Relaxed surfaces of Zr4C3Bi (P63/mmc)

Miller indices refer to the conventional cell with roughly a = 3.4 Å, c = 25.3 Å. A slab's termination, or an adsorbate's site, needn't be the most stable one. Unless it was free, the lattice is the bulk crystal's, which may come from another functional.

A (0001) slab (2 Bi, 6 C and 8 Zr atoms), relaxed in r2SCAN with the first 9 atoms held:
16
Lattice="3.3996 0 0 -1.6998 2.9442 0 0 0 37.8908" pbc="T T F"
Zr 0 1.963 12.534
C 0 0 13.833
Zr 1.7 0.981 15.132
C 0 1.963 16.586
Zr 0 0 17.724
Bi 1.7 0.981 20.166
Zr 0 0 22.609
C 0 1.963 23.747
Zr 1.7 0.981 25.201
Bi 0 1.963 7.391
Zr 0 0 9.927
C 1.7 0.981 11.068
C 0 0 26.501
Zr 0 1.963 27.784
C 1.7 0.981 29.292
Zr 0 0 30.365

A (10-12) slab (8 Bi, 24 C and 32 Zr atoms), relaxed in r2SCAN with the first 40 atoms held:
64
Lattice="3.3996 0 0 0 26.0083 0 0 0 31.1004" pbc="T T F"
Zr 1.7 9.517 11.91
Zr 0 14.795 12.13
C 0 7.879 12.537
Zr 0 25.052 12.499
C 1.7 13.464 12.828
Zr 1.7 22.299 12.866
Zr 1.7 6.548 13.235
Zr 0 19.552 13.235
Zr 0 11.825 13.455
Bi 0 3.947 13.638
C 1.7 0.237 13.784
C 1.7 10.338 14.116
C 0 23.342 14.116
C 1.7 20.438 14.449
Bi 0 16.729 14.594
Zr 0 8.85 14.778
Zr 0 1.124 14.997
Zr 1.7 14.128 14.997
C 1.7 7.212 15.405
Zr 1.7 24.385 15.366
C 0 12.797 15.696
Zr 0 21.632 15.734
Zr 0 5.881 16.103
Zr 1.7 18.885 16.103
Zr 1.7 11.159 16.322
Bi 1.7 3.28 16.506
C 0 25.579 16.651
C 0 9.671 16.984
C 1.7 22.675 16.984
C 0 19.772 17.317
Bi 1.7 16.062 17.462
Zr 1.7 8.184 17.646
Zr 1.7 0.457 17.865
Zr 0 13.461 17.865
Zr 0 23.719 18.234
C 0 6.546 18.273
C 1.7 12.131 18.563
Zr 1.7 20.966 18.602
Zr 1.7 5.215 18.971
Zr 0 10.492 19.19
Zr 0 20.98 7.703
Bi 0 18.084 8.088
C 1.7 21.863 8.712
Zr 1.7 15.435 9.433
C 0 14.104 9.899
Zr 0 22.889 10.182
Zr 1.7 20.145 10.338
Zr 1.7 12.51 10.736
C 0 10.976 11.241
C 1.7 24.035 11.267
Bi 1.7 17.449 11.543
C 0 21.122 11.59
C 1.7 24.896 19.51
Bi 0 2.56 19.557
C 0 21.983 19.833
C 1.7 9.033 19.859
Zr 0 7.499 20.365
Zr 0 25.873 20.763
Zr 1.7 23.128 20.918
C 1.7 5.905 21.202
Zr 0 4.574 21.668
C 0 24.154 22.389
Bi 1.7 1.925 23.012
Zr 1.7 25.037 23.397

A (10-10) slab (8 Bi, 24 C and 32 Zr atoms), relaxed in r2SCAN with the first 40 atoms held:
64
Lattice="3.3996 0 0 0 25.3329 0 0 0 31.6835" pbc="T T F"
Zr 1.7 1.299 12.407
Zr 1.7 11.367 12.407
C 1.7 15.419 12.407
C 1.7 22.58 12.407
C 0 2.753 13.388
C 0 9.914 13.388
Zr 0 13.965 13.388
Bi 0 19 13.388
Zr 0 24.034 13.388
C 1.7 0 14.37
Zr 1.7 3.891 14.37
Zr 1.7 8.775 14.37
C 1.7 12.666 14.37
Zr 1.7 16.558 14.37
Zr 1.7 21.442 14.37
Zr 0 1.299 15.351
Bi 0 6.333 15.351
Zr 0 11.367 15.351
C 0 15.419 15.351
C 0 22.58 15.351
C 1.7 2.753 16.332
C 1.7 9.914 16.332
Zr 1.7 13.965 16.332
Bi 1.7 19 16.332
Zr 1.7 24.034 16.332
C 0 0 17.314
Zr 0 3.891 17.314
Zr 0 8.775 17.314
C 0 12.666 17.314
Zr 0 16.558 17.314
Zr 0 21.442 17.314
Zr 1.7 1.299 18.295
Bi 1.7 6.333 18.295
Zr 1.7 11.367 18.295
C 1.7 15.419 18.295
C 1.7 22.58 18.295
C 0 2.753 19.277
C 0 9.914 19.277
Zr 0 13.965 19.277
Zr 0 24.034 19.277
Bi 0 19 7.051
Zr 1.7 16.586 8.599
Zr 1.7 21.413 8.599
C 0 15.45 9.437
C 0 22.55 9.437
Bi 1.7 19 10.283
Zr 1.7 14.048 10.602
Zr 1.7 23.952 10.602
C 0 0.011 11.421
C 0 12.656 11.421
Zr 0 16.622 11.467
Zr 0 21.377 11.467
Zr 1.7 3.955 20.217
Zr 1.7 8.711 20.217
C 1.7 12.677 20.262
C 1.7 25.322 20.262
Zr 0 1.381 21.082
Zr 0 11.285 21.082
Bi 0 6.333 21.4
C 1.7 2.783 22.246
C 1.7 9.883 22.246
Zr 0 3.92 23.085
Zr 0 8.746 23.085
Bi 1.7 6.333 24.633

A (0001) slab (4 Bi, 12 C and 16 Zr atoms), relaxed in r2SCAN:
32
Lattice="3.3996 0 0 0 5.8883 0 0 0 40.3329" pbc="T T F"
Bi 1.7 5.038 7.499
Zr 1.7 2.943 9.916
Zr 0 5.879 9.952
C 0 3.899 11.041
C 1.7 0.978 11.073
Zr 0 1.948 12.531
Zr 1.7 4.902 12.54
C 1.7 2.938 13.823
C 0 5.879 13.828
Zr 1.7 0.973 15.126
Zr 0 3.918 15.127
C 0 1.956 16.582
C 1.7 4.898 16.584
Zr 1.7 2.937 17.719
Zr 0 5.883 17.721
Bi 1.7 0.97 20.165
Bi 0 3.914 20.168
Zr 1.7 2.939 22.612
Zr 0 5.881 22.614
C 0 1.954 23.749
C 1.7 4.9 23.751
Zr 1.7 0.973 25.206
Zr 0 3.917 25.206
C 1.7 2.934 26.505
C 0 5.882 26.51
Zr 0 1.958 27.793
Zr 1.7 4.893 27.802
C 1.7 0.955 29.292
C 0 3.922 29.26
Zr 1.7 2.935 30.381
Zr 0 5.888 30.417
Bi 0 2.094 32.834

A (10-13) slab (8 Bi, 24 C and 32 Zr atoms), relaxed in r2SCAN with the first 28 atoms held:
64
Lattice="3.3996 0 0 1.6998 26.8285 0 0 0 28.7555" pbc="T T F"
Zr 3.4 4.409 11.743
Bi 1.7 1.78 11.866
C 3.4 11.329 12.077
Zr 1.7 9.633 12.525
Zr 3.4 25.656 12.915
C 3.4 8.083 13.024
Zr 1.7 22.886 12.989
Zr 1.7 17.339 13.133
Zr 3.4 20.109 13.06
Zr 1.7 6.534 13.523
C 3.4 4.838 13.971
Bi 1.7 14.387 14.183
Zr 3.4 11.757 14.305
C 3.4 18.09 14.435
C 1.7 21.013 14.414
C 3.4 23.935 14.394
Zr 1.7 3.44 14.523
Bi 3.4 0.811 14.646
C 1.7 10.36 14.857
Zr 3.4 8.664 15.305
Zr 1.7 24.687 15.695
C 1.7 7.114 15.804
Zr 1.7 19.14 15.84
Zr 3.4 21.916 15.769
Zr 3.4 16.369 15.913
Zr 3.4 5.564 16.303
C 1.7 3.868 16.751
Bi 3.4 13.417 16.963
Zr 1.7 19.328 7.621
Zr 3.4 22.023 7.8
Bi 1.7 16.409 7.86
Zr 3.4 13.65 8.924
C 3.4 20.071 8.901
C 1.7 22.944 8.937
C 1.7 12.285 9.265
Zr 3.4 10.595 9.919
C 1.7 9.024 10.278
Zr 3.4 18.261 10.277
Zr 1.7 21.012 10.35
Zr 3.4 23.8 10.379
Zr 3.4 7.493 10.855
Bi 3.4 15.424 11.233
C 1.7 5.784 11.253
Zr 1.7 12.752 11.572
C 1.7 19.007 11.64
C 3.4 21.986 11.672
C 1.7 24.839 11.703
C 1.7 17.146 16.796
Zr 1.7 10.759 17.08
C 3.4 20.178 17.206
C 1.7 22.99 17.181
Zr 3.4 2.439 17.253
C 3.4 9.393 17.579
Bi 3.4 26.599 17.593
Zr 1.7 7.692 17.978
Zr 1.7 21.069 18.386
C 3.4 6.163 18.55
Zr 3.4 23.821 18.529
Zr 1.7 4.591 18.91
C 3.4 2.907 19.561
Zr 1.7 1.542 19.904
C 3.4 21.984 19.982
Bi 1.7 25.65 21.003
Zr 1.7 22.736 21.076

A (11-28) slab (14 Bi, 42 C and 56 Zr atoms), relaxed in r2SCAN with the first 44 atoms held:
112
Lattice="5.8883 0 0 0 28.752 0 0 0 25.2148" pbc="T T F"
Zr 2.944 5.32 10.767
Zr 2.944 19.696 10.767
C 4.907 12.782 10.914
C 0.981 27.158 10.914
Bi 1.963 2.364 11.11
C 0 9.552 11.11
Bi 3.926 16.74 11.11
C 0 23.928 11.11
C 0.981 6.323 11.305
C 4.907 20.699 11.305
Zr 2.944 13.785 11.452
Zr 2.944 28.161 11.452
Zr 3.926 10.697 11.724
Zr 1.963 25.073 11.724
Zr 4.907 7.604 11.993
Zr 0.981 21.98 11.993
Zr 0 4.516 12.265
Zr 0 18.892 12.265
C 1.963 11.978 12.412
C 3.926 26.354 12.412
Bi 4.907 1.56 12.607
C 2.944 8.748 12.607
Bi 0.981 15.936 12.607
C 2.944 23.124 12.607
C 3.926 5.519 12.803
C 1.963 19.895 12.803
Zr 0 12.981 12.95
Zr 0 27.357 12.95
Zr 0.981 9.893 13.222
Zr 4.907 24.269 13.222
Zr 1.963 6.8 13.491
Zr 3.926 21.176 13.491
Zr 2.944 3.712 13.762
Zr 2.944 18.088 13.762
C 4.907 11.174 13.909
C 0.981 25.55 13.909
Bi 1.963 0.756 14.105
C 0 7.944 14.105
Bi 3.926 15.132 14.105
C 0 22.32 14.105
C 0.981 4.715 14.301
C 4.907 19.091 14.301
Zr 2.944 12.177 14.448
Zr 2.944 26.553 14.448
Bi 2.102 4.139 7.68
Zr 1.758 9.916 7.706
Bi 3.787 18.515 7.68
Zr 4.13 24.292 7.706
Zr 2.858 6.924 7.882
Zr 3.03 21.3 7.882
C 4.745 14.363 8.206
C 1.143 28.739 8.206
C 0.053 10.985 8.29
C 5.835 25.361 8.29
C 1.015 7.975 8.397
C 4.873 22.351 8.397
Zr 2.844 1.012 8.507
Zr 3.044 15.388 8.507
Zr 4.093 12.329 8.846
Zr 1.795 26.705 8.846
Zr 4.942 9.183 9.106
Zr 0.946 23.559 9.106
Bi 5.024 3.338 9.159
Bi 0.864 17.714 9.159
Zr 0.057 6.136 9.27
Zr 5.832 20.512 9.27
C 2.925 10.373 9.538
C 2.069 13.681 9.462
C 2.963 24.749 9.538
C 3.819 28.057 9.462
C 3.921 7.109 9.788
C 1.967 21.485 9.788
Zr 5.803 0.251 9.867
Zr 0.085 14.627 9.867
Zr 1.01 11.519 10.257
Zr 4.879 25.895 10.257
Zr 1.968 8.399 10.568
Zr 3.921 22.775 10.568
Zr 3.921 9.098 14.647
Zr 1.968 23.474 14.647
Zr 4.879 5.978 14.958
Zr 1.01 20.354 14.958
Zr 5.803 2.87 15.348
Zr 0.085 17.246 15.348
C 1.967 10.388 15.427
C 3.921 24.764 15.427
C 2.963 7.124 15.677
C 2.925 21.5 15.677
C 3.819 3.816 15.753
C 2.069 18.192 15.753
Zr 5.832 11.361 15.945
Zr 0.057 25.737 15.945
Zr 0.946 8.314 16.109
Bi 0.864 14.159 16.056
Zr 4.942 22.69 16.109
Bi 5.024 28.535 16.056
Zr 1.795 5.168 16.369
Zr 4.093 19.544 16.369
Zr 2.844 2.109 16.708
Zr 3.044 16.484 16.708
C 4.873 9.522 16.818
C 1.015 23.898 16.818
C 5.835 6.512 16.925
C 0.053 20.888 16.925
C 1.143 3.134 17.008
C 4.745 17.51 17.008
Zr 3.03 10.573 17.333
Zr 2.858 24.949 17.333
Zr 4.13 7.58 17.509
Bi 3.787 13.358 17.535
Zr 1.758 21.956 17.509
Bi 2.102 27.733 17.535
